Relaxed point defects in Si2Sr2CuLi3O8 (P2)

Each is one defect in a periodic cell, named by the atoms that it adds and removes. Nearby atoms may have rearranged, and its site needn't be the most stable one. Unless it was free, the lattice is the bulk crystal's, which may come from another functional.

Sr in place of one O atom (Cu4Li12O31Si8Sr9, charge +2), loosely relaxed in r2SCAN:
64
Lattice="-5.1959 -6.7019 5.1848 5.1959 -6.7019 -5.1848 5.2048 -6.7019 5.1937" pbc="T T T"
Si 7.796 -10.05 -2.58
Li 5.181 -8.381 -2.593
Sr 2.634 -6.827 -2.57
O 3.551 -9.146 -1.661
O 6.929 -11.082 -1.639
O 1.603 -10.972 -1.585
O 1.693 -4.174 -1.583
O 0.988 -7.76 -0.912
O 4.137 -5.891 -0.811
Sr 5.217 -10.194 -0.195
Li 7.803 -11.825 0.013
Li 2.544 -11.735 0.041
Si 0.019 -6.809 -0.015
Si 5.184 -6.819 0.021
Li 2.613 -5.052 -0.011
Sr -0.061 -10.068 0.112
Li 2.586 -8.517 0.064
Sr -0.031 -3.557 0.283
O 4.195 -14.463 0.929
O 0.982 -12.586 0.852
O -0.931 -7.727 0.933
O 0.948 -5.789 0.906
O 6.13 -12.526 0.958
O 4.282 -7.701 1.107
O 7.124 -9.33 1.401
O 3.48 -10.884 1.64
O -1.634 -11.289 1.676
O 1.622 -2.435 1.661
O 1.542 -9.132 1.753
Si -2.449 -10.164 2.544
Li 5.184 -15.102 2.608
Sr 2.53 -13.489 2.575
Cu 5.157 -12.167 2.593
Cu -0.001 -11.742 2.616
Li 0.003 -8.399 2.612
Sr -2.463 -6.773 2.568
Sr 2.438 -6.742 2.589
Cu -0.016 -5.242 2.622
Sr 5.166 -9.279 2.665
Si 2.472 -10.079 2.753
O -1.564 -9.129 3.444
O 3.536 -15.794 3.542
O 1.598 -11.241 3.563
O 0.876 -14.49 4.237
O 4.179 -5.95 4.2
O 4.245 -12.538 4.263
O 0.927 -7.708 4.271
O -0.988 -5.794 4.304
Li 2.617 -15.089 5.115
Sr 0.013 -10.083 5.129
Li -2.612 -8.477 5.146
Li 2.546 -11.833 5.197
Li 2.535 -8.426 5.233
Si -0.039 -6.797 5.219
Si 5.187 -6.818 5.17
O 4.282 -7.842 6.073
O 0.999 -12.642 6.163
O -1.653 -10.99 6.802
O 1.649 -9.101 6.837
O 3.426 -11.107 6.857
Li 0.006 -13.287 7.759
Cu -0.033 -11.094 7.823
Si 2.567 -10.062 7.792
O 0.943 -14.373 9.294

Sr in place of one O atom (Cu4Li12O31Si8Sr9, charge +4), loosely relaxed in r2SCAN:
64
Lattice="-5.1959 -6.7019 5.1848 5.1959 -6.7019 -5.1848 5.2048 -6.7019 5.1937" pbc="T T T"
O 4.457 -7.702 -4.136
Li 5.211 -8.52 -2.594
Sr 2.762 -6.762 -2.588
O 1.739 -11.056 -1.581
O 6.941 -11.127 -1.61
O 3.58 -9.167 -1.583
O 1.737 -4.351 -1.63
O 4.255 -5.853 -0.91
Li 2.303 -12.515 -0.566
Sr 5.424 -10.056 -0.173
Li 2.609 -8.226 -0.078
Li 2.571 -5.1 -0.066
Li 7.883 -11.797 0.027
Si 5.218 -6.839 -0.006
Sr 0.038 -3.399 -0.027
Si 0.1 -13.409 0.079
O 0.92 -5.773 0.842
O 4.299 -14.561 0.918
O 6.215 -12.638 0.866
O 4.267 -7.793 0.945
O 1.149 -12.421 0.999
Sr 2.937 -10.88 1.561
O 1.678 -2.522 1.63
O 6.831 -9.143 1.657
O 1.557 -8.875 1.788
Li -0.264 -8.3 2.353
Sr 2.742 -6.538 2.514
Li 5.335 -15.167 2.564
Cu 5.41 -12.153 2.553
Cu 0.039 -11.807 2.642
Si -2.572 -10.077 2.571
Li 5.245 -8.303 2.612
Cu -0.012 -5.251 2.565
Si 2.622 -3.459 2.58
Si -2.55 -3.388 2.61
Sr 2.602 -13.838 2.667
Si 1.91 -9.106 3.369
O 3.574 -15.908 3.51
O -1.611 -9.093 3.469
O 1.618 -10.667 3.696
O 3.473 -8.84 3.669
O 6.169 -14.332 4.134
O 4.244 -12.404 4.07
O 0.96 -14.522 4.248
O 1.03 -7.936 4.201
O -4.054 -7.511 4.284
O -0.955 -5.931 4.287
O 4.304 -5.769 4.39
Sr 5.175 -16.753 5.138
Si 5.192 -13.411 5.062
Li -2.557 -8.489 5.09
Li 2.616 -15.225 5.194
Li 2.564 -11.654 5.177
Si 0.017 -6.909 5.174
Sr -0.127 -10.199 5.315
Li 2.876 -8.359 5.53
O 4.182 -14.372 5.91
O 0.996 -12.541 6.045
O 3.547 -17.722 6.773
O -1.677 -11.148 6.818
O 3.544 -11.037 6.79
O 1.729 -9.121 6.852
Sr 2.619 -13.497 7.543
Cu 0.106 -11.764 7.812

Sr in place of one O atom (Cu4Li12O31Si8Sr9, charge +3, atomic moments summing to 0.4 μB), loosely relaxed in r2SCAN:
64
Lattice="-5.1959 -6.7019 5.1848 5.1959 -6.7019 -5.1848 5.2048 -6.7019 5.1937" pbc="T T T"
O 4.362 -7.616 -4.111
Sr 2.614 -6.655 -2.575
Si 2.658 -10.122 -2.508
Li 5.185 -8.37 -2.534
O 7.023 -11.064 -1.591
O 1.827 -11.134 -1.483
O 3.593 -9.217 -1.485
O 4.153 -5.892 -0.831
Sr 5.576 -10.023 -0.126
Li 2.666 -8.064 -0.085
Li 7.948 -11.853 -0.015
Si 5.187 -6.816 0.036
Li 2.526 -5.036 -0.047
Si 0.097 -13.435 0.085
Sr -0.042 -3.346 0.075
O 6.602 -13.021 0.532
Sr 2.831 -10.735 0.802
O 4.332 -14.549 0.91
O 1.18 -12.49 0.939
O 0.949 -5.787 0.89
O 4.309 -7.825 0.993
O 6.937 -9.079 1.611
O 1.638 -8.9 1.722
O 1.596 -2.401 1.699
Li -0.218 -8.426 2.437
Li 5.302 -15.079 2.56
Cu -0.002 -11.469 2.629
Li 5.202 -8.431 2.636
Sr 2.722 -6.519 2.554
Cu 0.022 -5.325 2.593
Si 2.602 -3.359 2.557
Sr 2.641 -13.611 2.652
Cu 5.085 -11.608 2.673
Si 1.976 -9.265 3.279
O 3.584 -15.805 3.462
O 6.841 -11.005 3.533
O -1.655 -9.129 3.539
O 1.65 -10.829 3.574
O 3.437 -8.824 3.767
O 0.908 -8.221 4.077
O 6.176 -14.356 4.188
O -0.871 -6.021 4.239
O 0.996 -14.404 4.274
O 4.185 -12.482 4.27
O -4.107 -7.624 4.295
O 4.382 -5.742 4.332
Li -2.838 -6.12 4.648
Sr 5.116 -16.735 5.059
Li 2.669 -15.106 5.124
Si 5.208 -13.448 5.137
Si 0.115 -7.036 5.087
Li 2.607 -11.674 5.166
Li -2.562 -8.58 5.183
Sr -0.07 -10.242 5.367
Li 2.659 -8.143 5.523
O 4.264 -14.47 6.006
O 0.951 -12.495 6.11
O -1.797 -11.038 6.719
O 3.543 -17.744 6.817
O 3.538 -11.059 6.844
O 1.698 -9.174 6.955
Sr 2.666 -13.536 7.53
Si 2.613 -16.759 7.778
Cu 0.165 -12.066 7.851

Cu in place of one O atom (Cu5Li12O31Si8Sr8, charge +1), loosely relaxed in r2SCAN:
64
Lattice="-5.1959 -6.7019 5.1848 5.1959 -6.7019 -5.1848 5.2048 -6.7019 5.1937" pbc="T T T"
Si 2.618 -10.037 -2.592
Li 5.178 -8.402 -2.638
Sr 2.639 -6.733 -2.578
O 6.868 -11.062 -1.65
O 3.556 -9.084 -1.646
O 1.706 -4.257 -1.601
O 4.227 -5.76 -0.879
O 3.951 -12.491 -0.53
Li 2.055 -12.279 -0.445
Sr 5.366 -9.882 -0.068
Li 7.783 -11.758 0.02
Li 2.623 -8.424 0.02
Si 0.052 -6.763 -0.026
Li 2.615 -5.023 -0.007
Si 5.135 -13.47 0.122
Sr 0.03 -10.067 0.056
O 1.044 -5.795 0.839
O 9.449 -14.482 0.943
O -0.894 -7.7 0.93
O 0.891 -12.509 0.984
O 6.14 -12.469 0.979
O 4.286 -7.68 0.959
O 4.314 -14.53 1.059
Cu 3.517 -11.38 1.068
O 1.643 -9.013 1.703
O 6.891 -9.023 1.674
O -1.629 -4.355 1.681
O 1.656 -2.403 1.659
Sr -2.504 -6.741 2.497
Cu 0.054 -4.758 2.544
Li 5.247 -15.196 2.632
Si -2.581 -10.008 2.6
Si 2.622 -9.992 2.603
Li 0.019 -8.385 2.625
Li 5.223 -8.317 2.6
Sr 2.587 -6.712 2.577
Sr 2.57 -13.546 2.658
Cu 5.224 -11.887 2.652
Cu 0.015 -11.757 2.653
O 6.841 -17.681 3.529
O -1.621 -9.062 3.537
O 3.587 -9.04 3.544
O 3.518 -15.851 3.603
O 1.726 -10.948 3.613
O 0.943 -14.393 4.24
O 6.159 -14.438 4.208
O 0.86 -7.565 4.225
O 4.242 -12.499 4.271
O -4.177 -7.555 4.251
O 4.158 -5.816 4.324
Li 2.691 -15.091 5.218
Si 0.021 -13.423 5.201
Li 2.62 -11.713 5.173
Sr 0.016 -10.064 5.197
Sr 5.216 -10.061 5.15
Li -2.557 -8.402 5.187
Li 2.589 -8.373 5.17
Si 5.142 -6.767 5.221
O 1.042 -12.49 6.081
O 3.495 -17.681 6.797
O -1.678 -11.013 6.802
O 1.726 -9.113 6.785
Cu -0.016 -11.687 7.785
Si -2.586 -10.061 7.778

Cu in place of one O atom (Cu5Li12O31Si8Sr8, charge -1), relaxed in r2SCAN:
64
Lattice="-5.1959 -6.7019 5.1848 5.1959 -6.7019 -5.1848 5.2048 -6.7019 5.1937" pbc="T T T"
O 4.279 -7.768 -4.251
Li 5.226 -8.404 -2.669
Sr 2.691 -6.78 -2.56
O 3.541 -9.068 -1.68
O 1.687 -11.007 -1.636
O 6.932 -11.018 -1.602
O 1.844 -4.288 -1.479
O 4.229 -5.786 -0.871
O 4.281 -12.409 -0.738
Li 2.43 -11.849 -0.177
Sr 5.307 -9.941 -0.119
Li 7.898 -11.779 -0.001
Li 2.6 -8.446 0.049
Si 5.2 -6.755 0.013
Si -0.049 -6.811 0.058
Li 2.602 -5.107 0.068
O 6.704 -13.028 0.59
O 4.277 -14.479 0.94
O 1.027 -12.617 0.886
O 0.948 -5.84 0.947
O -0.948 -7.837 0.971
O 4.257 -7.711 0.95
Cu 3.853 -11.31 1.487
O 6.881 -9.097 1.644
O 1.632 -2.428 1.647
O 1.529 -8.938 1.65
Si 2.494 -9.957 2.513
Li -0.09 -8.492 2.547
Li 5.235 -15.052 2.571
Sr 2.66 -13.476 2.642
Cu 0.031 -11.599 2.554
Si -2.583 -10.033 2.605
Li 5.145 -8.471 2.566
Sr -2.547 -6.764 2.58
Cu -0.006 -5.052 2.62
Cu 5.593 -11.795 2.678
Sr 2.517 -6.758 2.675
O 3.56 -15.808 3.525
O -1.686 -9.043 3.53
O 3.427 -9.017 3.533
O 1.626 -10.954 3.553
O 0.702 -7.854 4.057
O 0.947 -14.394 4.227
O 6.117 -14.39 4.24
O 4.275 -5.816 4.285
O 4.051 -12.584 4.51
Sr 5.098 -10.123 5.11
Sr 5.233 -16.776 5.162
Li 2.652 -15.087 5.196
Li 2.534 -11.706 5.199
Sr -0.049 -10.06 5.169
Li -2.629 -8.447 5.181
Li 2.44 -8.186 5.248
Si 0.071 -6.841 5.187
Si 5.223 -6.833 5.17
O 1.011 -12.526 6.109
O 3.544 -17.703 6.821
O -1.695 -11.024 6.788
O 3.519 -11.017 6.831
O 1.636 -9.131 6.827
Cu -0.009 -11.9 7.759
Si -2.584 -10.057 7.763
Si 2.603 -10.04 7.776
O 0.944 -14.477 9.377

Cu in place of one O atom (Cu5Li12O31Si8Sr8, charge -3), loosely relaxed in r2SCAN:
64
Lattice="-5.1959 -6.7019 5.1848 5.1959 -6.7019 -5.1848 5.2048 -6.7019 5.1937" pbc="T T T"
O 4.247 -7.781 -4.233
Li 5.204 -8.472 -2.682
Sr 2.603 -6.763 -2.491
O 3.529 -9.074 -1.746
O 1.865 -4.299 -1.559
O 7.245 -10.954 -1.421
O 4.258 -5.823 -0.878
O 3.969 -12.524 -0.268
Li 2.259 -11.87 -0.27
Sr 5.335 -10.095 -0.254
Sr 0.073 -10.065 0.007
Si 0.031 -6.876 0.035
Si 5.211 -6.825 -0.005
Li 2.71 -5.053 0.013
Li 7.949 -11.829 0.074
Li 2.634 -8.519 0.091
Si 5.192 -13.555 0.168
O 1.202 -5.932 0.665
O 6.495 -12.777 0.779
O 0.984 -12.649 0.884
O 4.271 -7.773 0.929
O -0.898 -7.854 0.989
O 4.298 -14.611 1.066
Cu 3.69 -11.256 1.305
O -1.607 -10.997 1.623
O 6.951 -9.089 1.615
O 1.685 -2.436 1.691
O 6.727 -15.571 1.758
O 1.502 -8.855 1.76
Si 2.52 -9.906 2.528
Li 5.126 -8.573 2.538
Cu -0.126 -5.071 2.511
Si 2.711 -16.713 2.633
Sr 2.672 -13.471 2.595
Cu 0.044 -11.609 2.574
Cu 5.435 -11.581 2.614
Si -2.529 -10.018 2.588
Li -0.067 -8.358 2.644
Sr -2.517 -6.727 2.56
Li 5.199 -15.058 2.666
Sr 2.425 -6.665 2.692
O 6.871 -17.712 3.408
O 3.632 -15.698 3.53
O 1.652 -10.971 3.517
O -1.633 -9.057 3.557
O 3.416 -8.96 3.565
O 0.948 -14.452 4.19
O 0.737 -7.79 4.23
O 6.116 -14.569 4.253
O 4.273 -5.892 4.268
O 4.108 -12.674 4.477
Li 2.523 -11.799 5.057
Li 2.684 -15.095 5.18
Sr 5.145 -10.229 5.161
Sr 0.091 -10.052 5.227
Li -2.582 -8.458 5.203
Si 5.206 -6.889 5.17
Li 2.565 -8.386 5.267
O 1.034 -12.62 6.083
O 3.105 -10.67 6.335
O -1.628 -10.971 6.786
Cu -0.019 -11.798 7.746
Si 2.537 -9.945 7.656
O 0.96 -14.53 9.406

Cu in place of one O atom (Cu5Li12O31Si8Sr8, charge -2, atomic moments summing to 0.5 μB), relaxed in r2SCAN:
64
Lattice="-5.1959 -6.7019 5.1848 5.1959 -6.7019 -5.1848 5.2048 -6.7019 5.1937" pbc="T T T"
O 4.276 -7.746 -4.213
Li 5.226 -8.425 -2.655
Sr 2.663 -6.779 -2.556
O 1.701 -11.047 -1.674
O 3.556 -9.097 -1.687
O 6.957 -10.996 -1.589
O 1.882 -4.32 -1.513
O 4.224 -5.817 -0.889
Li 2.507 -11.937 -0.229
Sr 5.286 -10.029 -0.112
Li 7.925 -11.742 0.003
Sr 0.13 -10.092 0.021
Si 5.202 -6.774 0
Li 2.651 -8.488 0.109
Li 2.612 -5.116 0.052
O 6.645 -12.91 0.603
O 4.25 -14.489 0.936
O 1.011 -12.612 0.872
O 0.93 -5.812 0.892
O -0.923 -7.883 0.982
O 4.267 -7.705 0.965
Cu 3.757 -11.211 1.552
O -1.609 -11.002 1.624
O 6.915 -9.123 1.62
O 1.642 -2.434 1.638
O 1.545 -8.841 1.729
Cu -0.043 -5.274 2.53
Li 5.218 -15.045 2.593
Sr 2.669 -13.454 2.594
Cu 5.581 -11.718 2.6
Cu 0.082 -11.598 2.588
Si -2.545 -10.044 2.593
Si 2.532 -9.83 2.623
Li 5.087 -8.544 2.557
Li -0.072 -8.422 2.618
Sr 2.504 -6.701 2.712
O 3.601 -15.816 3.51
O -1.679 -9.044 3.536
O 1.63 -10.878 3.604
O 3.373 -8.85 3.686
O 0.949 -14.418 4.224
O 0.756 -7.897 4.172
O -0.906 -5.851 4.18
O 6.129 -14.412 4.256
O 4.272 -5.809 4.289
O 3.995 -12.662 4.519
Sr 5.088 -10.129 5.074
Li 2.676 -15.122 5.151
Si 5.141 -13.544 5.243
Li 2.522 -11.708 5.179
Sr -0.043 -10.042 5.2
Li -2.627 -8.436 5.174
Si 0.03 -6.814 5.194
Si 5.206 -6.835 5.175
Li 2.407 -8.167 5.266
O 0.993 -12.516 6.082
O 3.478 -10.967 6.745
O -1.704 -11.038 6.783
O 1.607 -9.082 6.882
Sr 2.596 -13.509 7.709
Cu -0.013 -11.862 7.763
Si -2.573 -10.051 7.766
Si 2.599 -10.039 7.758
O 0.924 -14.486 9.379

Cu in place of one Sr atom (Cu5Li12O32Si8Sr7, charge -1), loosely relaxed in r2SCAN:
64
Lattice="-5.1959 -6.7019 5.1848 5.1959 -6.7019 -5.1848 5.2048 -6.7019 5.1937" pbc="T T T"
O 4.248 -7.702 -4.235
Li 5.129 -8.45 -2.63
O 1.7 -11.015 -1.654
O 6.87 -11.037 -1.666
O 3.534 -9.086 -1.632
O 1.89 -4.273 -1.533
O 4.374 -5.803 -0.988
Li 7.836 -11.678 -0.03
Li 2.61 -8.371 -0.027
Si 5.244 -6.789 0.001
Si 0.032 -6.729 -0.033
Li 2.672 -5.069 -0.006
Li 2.613 -11.822 0.095
Sr 0.048 -10.093 0.056
Sr 5.222 -10.117 0.1
O 0.947 -12.428 0.844
O 6.268 -12.435 0.8
O 4.224 -7.642 0.945
O 1.043 -5.801 0.871
O 4.302 -14.243 1.056
O 3.446 -10.913 1.573
O 1.695 -2.418 1.625
O 1.646 -9.003 1.665
O 6.806 -9.02 1.751
Cu 4.072 -12.74 2.396
Cu -0.015 -4.828 2.541
Si 7.803 -16.708 2.582
Sr 7.778 -13.263 2.567
Si -2.56 -9.972 2.607
Si 2.622 -9.944 2.597
Li 0.004 -8.346 2.574
Li 5.217 -8.279 2.595
Sr -2.568 -6.692 2.591
Sr 2.579 -6.709 2.605
Si 2.622 -3.379 2.577
Li 5.155 -15.084 2.652
Cu 0.555 -12.184 2.691
Cu 2.185 -14.035 2.891
O -1.587 -8.983 3.503
O 3.622 -8.991 3.485
O 3.569 -15.894 3.57
O 1.744 -10.797 3.678
O 6.156 -14.397 4.209
O -4.235 -7.663 4.249
O 0.923 -7.724 4.238
O 0.926 -14.576 4.301
O 4.283 -12.413 4.287
O -0.983 -5.781 4.285
O 4.181 -5.814 4.272
Sr 5.263 -10.112 5.034
Li 2.617 -11.816 5.06
Sr -0.011 -10.037 5.146
Li 2.662 -15.121 5.234
Li 2.621 -8.42 5.202
Si 0.055 -6.697 5.164
Si 5.179 -6.745 5.187
Li -2.613 -8.196 5.32
O 4.279 -14.365 6.111
O 1.072 -12.557 6.051
O 3.466 -17.57 6.705
O -1.65 -11.043 6.788
O 3.538 -10.951 6.774
O 1.644 -9.072 6.829
Cu 0.036 -11.605 7.774

Cu in place of one Sr atom (Cu5Li12O32Si8Sr7, charge -2, atomic moments summing to 0.8 μB), loosely relaxed in r2SCAN:
64
Lattice="-5.1959 -6.7019 5.1848 5.1959 -6.7019 -5.1848 5.2048 -6.7019 5.1937" pbc="T T T"
O 4.248 -7.648 -4.218
Li 5.167 -8.398 -2.608
O 6.855 -11.117 -1.659
O 1.69 -11.004 -1.672
O 3.529 -9.094 -1.642
O 1.936 -4.255 -1.518
O 4.293 -5.86 -0.922
O 6.056 -7.98 -0.834
Li 7.781 -11.776 -0.052
Li 2.593 -11.753 0.046
Sr 0.017 -10.067 0.048
Li 2.621 -8.366 -0.037
Si 5.209 -6.834 0.005
Si 0.049 -6.705 -0.049
Li 2.691 -5.089 -0.004
Sr 5.238 -10.164 0.1
O 0.884 -12.317 0.735
O 6.213 -12.508 0.846
O 4.354 -14.492 0.919
O 1.091 -5.836 0.873
O 4.22 -7.693 0.987
O 3.426 -10.786 1.524
O 1.616 -2.529 1.644
O 1.623 -8.944 1.656
O 6.778 -9.018 1.783
Cu 3.788 -12.545 2.468
Li 0.033 -8.275 2.533
Cu -0.029 -4.834 2.536
Li 5.112 -15.044 2.596
Sr 7.79 -13.256 2.583
Cu 1.221 -12.235 2.604
Si -2.553 -9.986 2.572
Si 2.624 -9.841 2.591
Li 5.217 -8.255 2.593
Sr -2.566 -6.716 2.624
Sr 2.594 -6.696 2.569
Si 2.586 -3.438 2.582
Cu 2.346 -14.165 3.169
O -1.496 -9.012 3.345
O 3.637 -8.922 3.484
O 3.512 -15.932 3.582
O 1.789 -10.698 3.709
O 6.129 -14.398 4.177
O 0.965 -7.678 4.169
O 4.148 -5.832 4.22
O 4.385 -12.301 4.32
O -4.23 -7.655 4.284
O -1.027 -5.821 4.338
Li 2.628 -11.854 5.047
Sr 5.289 -10.082 5.027
Sr -0.072 -10.042 5.088
Li 2.6 -8.395 5.183
Si 0.032 -6.773 5.169
Si 5.154 -6.711 5.164
Li 2.613 -15.169 5.349
Li -2.707 -7.983 5.653
O 1.072 -12.616 6.046
O 4.255 -14.326 6.071
O 3.366 -17.592 6.609
O -1.65 -11.065 6.802
O 3.543 -10.972 6.783
O 1.661 -9.083 6.793
Cu 0.058 -11.6 7.735
Si 2.608 -10.005 7.75

Cu in place of one Si atom (Cu5Li12O32Si7Sr8, charge -3), loosely relaxed in r2SCAN:
64
Lattice="-5.1959 -6.7019 5.1848 5.1959 -6.7019 -5.1848 5.2048 -6.7019 5.1937" pbc="T T T"
Cu 5.162 -6.739 -4.772
Si 2.597 -10.063 -2.568
Li 5.115 -8.339 -2.642
O 6.799 -10.976 -1.688
O 1.799 -11.079 -1.573
O 3.506 -9.108 -1.584
O 1.691 -4.299 -1.639
O 4.257 -5.781 -0.962
Li 7.834 -11.769 -0.051
Li 2.519 -5.053 -0.056
Li 2.636 -11.73 0.028
Sr 5.215 -10.058 0.01
Li 2.543 -8.42 0.012
Si 5.199 -6.76 -0.011
O 6.225 -12.535 0.856
O 4.209 -7.688 0.884
O 1.016 -5.889 0.854
O 4.291 -14.433 0.98
O -0.924 -7.766 0.971
O 1.204 -12.059 1.119
O 6.861 -9.049 1.628
O 3.628 -10.953 1.696
O 1.669 -9.124 1.651
O 1.606 -2.263 1.719
Sr 7.767 -13.502 2.516
Cu -0.068 -12.1 2.504
Li 0.036 -8.482 2.544
Cu 0.002 -4.803 2.485
Si 2.554 -3.302 2.547
Li 5.155 -15.172 2.628
Sr 2.573 -13.396 2.561
Si 2.668 -9.975 2.63
Sr 2.608 -6.687 2.618
Cu 5.217 -11.539 2.69
Li 5.273 -8.233 2.67
Sr -2.554 -6.757 2.679
O 3.616 -8.914 3.436
O 3.54 -15.842 3.528
O -1.565 -9.174 3.484
O 1.91 -10.834 3.79
O 4.095 -5.521 4.091
O 6.124 -14.474 4.21
O -4.019 -7.852 4.163
O 0.904 -7.751 4.207
O 0.98 -14.411 4.28
O 4.18 -12.606 4.303
O -0.984 -5.811 4.335
Li 2.542 -8.507 5.125
Sr 5.217 -16.963 5.154
Li 2.665 -15.125 5.186
Si 5.201 -13.534 5.184
Li 2.689 -11.751 5.236
Sr -0.009 -10.137 5.181
Sr 5.214 -9.783 5.156
Li -2.585 -8.413 5.204
Si 0.012 -6.784 5.187
O 0.956 -12.494 6.122
O 3.932 -8.074 6.253
O -1.869 -10.894 6.608
O 3.413 -17.689 6.715
O 3.526 -11.011 6.808
O 1.527 -9.222 6.909
Si 2.598 -16.73 7.745
Cu 0.055 -12.131 7.831

Cu in place of one Si atom (Cu5Li12O32Si7Sr8, charge -2, atomic moments summing to 1 μB), loosely relaxed in r2SCAN:
64
Lattice="-5.1959 -6.7019 5.1848 5.1959 -6.7019 -5.1848 5.2048 -6.7019 5.1937" pbc="T T T"
Cu 5.234 -6.772 -4.964
Si 2.596 -10.054 -2.568
Si 7.75 -9.997 -2.63
Li 5.133 -8.365 -2.623
O 6.803 -10.963 -1.674
O 1.786 -11.05 -1.565
O 3.525 -9.085 -1.617
O 1.693 -4.31 -1.634
O 4.273 -5.78 -0.977
Li 2.65 -11.712 0.031
Li 7.806 -11.74 -0.048
Sr 5.209 -10.044 0.015
Li 2.545 -8.409 0.002
Si 5.199 -6.755 -0.003
Li 2.535 -5.057 -0.043
O 6.216 -12.527 0.861
O 4.205 -7.686 0.891
O 1.011 -5.863 0.87
O 9.211 -14.676 1.02
O 4.29 -14.436 0.974
O -0.927 -7.748 0.97
O 1.172 -12.159 1.052
O 1.658 -9.133 1.641
O 6.866 -9.068 1.643
O 3.605 -10.969 1.678
O 1.602 -2.262 1.713
Sr 7.763 -13.473 2.538
Cu 0.029 -12.04 2.538
Cu -0.016 -4.839 2.532
Li 5.174 -15.159 2.622
Sr 2.632 -13.413 2.577
Si 2.638 -10.006 2.618
Li 0.029 -8.466 2.554
Sr 2.592 -6.696 2.618
Cu 5.223 -11.55 2.656
Li 5.24 -8.294 2.679
Sr -2.568 -6.763 2.671
O 3.542 -15.824 3.527
O -1.576 -9.17 3.5
O 3.579 -8.985 3.483
O 1.811 -10.923 3.695
O 4.089 -5.531 4.131
O 6.122 -14.446 4.212
O -4.062 -7.876 4.21
O 0.915 -7.744 4.211
O 0.988 -14.396 4.284
O 4.183 -12.565 4.314
O -0.986 -5.813 4.324
Li 2.56 -8.457 5.149
Sr 5.206 -16.915 5.152
Li 2.657 -15.109 5.194
Si 5.2 -13.506 5.191
Li 2.653 -11.753 5.221
Sr -0.005 -10.11 5.198
Sr 5.207 -9.905 5.18
Li -2.576 -8.443 5.211
Si 0.011 -6.783 5.185
O 0.941 -12.482 6.137
O -1.853 -10.899 6.633
O 3.444 -17.721 6.747
O 3.517 -11.007 6.809
O 1.567 -9.184 6.889
Si 2.611 -16.746 7.755
Cu 0.02 -12.107 7.834

Si in place of one O atom (Cu4Li12O31Si9Sr8, charge +2), loosely relaxed in r2SCAN:
64
Lattice="-5.1959 -6.7019 5.1848 5.1959 -6.7019 -5.1848 5.2048 -6.7019 5.1937" pbc="T T T"
O 4.284 -7.732 -4.201
Li 5.223 -8.446 -2.591
Sr 2.651 -6.808 -2.519
O 1.757 -11.073 -1.681
O 6.774 -11.104 -1.665
O 3.575 -9.125 -1.641
O 2.094 -3.924 -1.362
O 4.237 -5.819 -0.955
Li 7.833 -11.652 -0.016
Sr 5.216 -10.023 0.014
Li 2.589 -8.423 0.02
Si 5.199 -6.773 -0.023
Li 2.684 -5.05 0.006
Sr 0.109 -3.37 -0.041
Si 0 -0.068 0.024
Li 2.545 -11.747 0.083
Si 5.175 -13.552 0.525
O 1.12 -5.865 0.686
O 0.976 -12.494 0.931
O 4.263 -7.694 0.953
O 6.226 -12.435 1.073
O 4.328 -14.595 1.382
O 3.519 -10.927 1.589
O 1.62 -9.09 1.649
O -1.577 -4.334 1.605
O -1.467 -10.604 1.667
O 6.867 -8.968 1.737
O 1.653 -2.397 1.686
Li -0.2 -8.884 1.932
Cu 0.047 -5.264 2.405
Sr 2.63 -6.728 2.533
Cu 5.186 -11.88 2.624
Cu 0.011 -11.838 2.59
Si 2.599 -10.011 2.598
Si -2.462 -9.766 2.643
Li 5.174 -8.377 2.629
Si -2.519 -3.373 2.562
Si 2.55 -3.405 2.613
Li 5.225 -15.363 2.747
Sr 2.542 -13.453 2.705
O -1.383 -8.61 3.473
Si -0.279 -7.163 3.547
O 1.722 -10.975 3.596
O 3.514 -9.031 3.557
O 3.49 -15.982 3.654
O 6.145 -14.528 4.164
O 4.301 -12.424 4.211
O -4.244 -7.682 4.239
O 0.952 -14.463 4.273
O 4.202 -5.799 4.331
O -1.224 -6.173 4.711
Sr 5.293 -16.89 5.033
Si 5.244 -13.496 5.07
Li 2.678 -11.684 5.146
Li 2.628 -15.178 5.187
Sr -0.014 -10.169 5.212
Li 2.819 -8.532 5.296
Li -2.645 -8.298 5.283
O 4.182 -14.384 5.929
O 0.946 -12.422 6.009
O -1.71 -11.052 6.818
O 1.731 -9.167 6.772
Sr 2.413 -13.299 7.638
Cu -0.052 -11.753 7.771

Si in place of one O atom (Cu4Li12O31Si9Sr8, charge +4), loosely relaxed in r2SCAN:
64
Lattice="-5.1959 -6.7019 5.1848 5.1959 -6.7019 -5.1848 5.2048 -6.7019 5.1937" pbc="T T T"
Li 5.145 -8.449 -2.62
Sr 2.544 -6.808 -2.535
O 6.938 -11.136 -1.731
O 1.628 -11.024 -1.622
O 3.518 -9.117 -1.607
O 1.752 -4.462 -1.484
O 4.314 -5.928 -0.846
Sr 5.29 -10.272 -0.31
Li 2.47 -11.86 -0.121
Li 2.458 -8.554 -0.062
Li 7.764 -11.843 -0.003
Li 2.636 -5.133 0.04
Sr 0.016 -3.479 0.059
O 4.188 -14.502 0.918
O 9.418 -14.523 0.947
O 0.965 -5.872 0.882
O 6.11 -12.559 0.951
O 0.881 -12.497 1.018
O 4.402 -7.718 1.226
O 8.413 -10.861 1.458
O 3.85 -10.392 1.638
O 1.62 -2.442 1.632
O 1.587 -9.059 1.728
O 6.323 -9.285 1.969
Si 4.74 -8.986 2.289
Cu -0.029 -5.096 2.505
Si 2.61 -3.374 2.54
Si 7.789 -16.752 2.612
Li 5.19 -15.141 2.592
Sr 2.612 -13.6 2.629
Cu 5.221 -12.099 2.63
Si 2.593 -9.896 2.638
Li -0.094 -8.403 2.562
Sr -2.455 -6.744 2.603
Sr 2.432 -6.635 2.63
Cu -0.042 -12.211 2.663
Si 7.66 -10.136 2.682
O 3.521 -15.84 3.521
O -1.781 -9.079 3.45
O 2.033 -10.846 3.758
O 4.242 -12.553 4.244
O 0.915 -7.734 4.241
O 6.122 -14.527 4.256
O 4.153 -5.875 4.307
O -1.014 -5.801 4.33
O 0.977 -14.601 4.352
Sr -0.017 -10.041 5.042
Li 2.688 -15.184 5.126
Si 0.149 -13.54 5.24
Si 5.195 -13.544 5.17
Li -2.647 -8.438 5.163
Si -0.058 -6.821 5.211
Sr 5.094 -16.822 5.266
Li 2.672 -11.808 5.276
Si 5.126 -6.79 5.252
Li 2.469 -8.331 5.374
O 4.205 -14.458 6.11
O 1.074 -12.615 6.183
O -1.624 -11.012 6.75
O 3.518 -11.027 6.851
O 1.621 -9.129 6.853
Cu 0.031 -11.048 7.7
Li 0.078 -13.216 7.985
O 0.921 -14.288 9.384
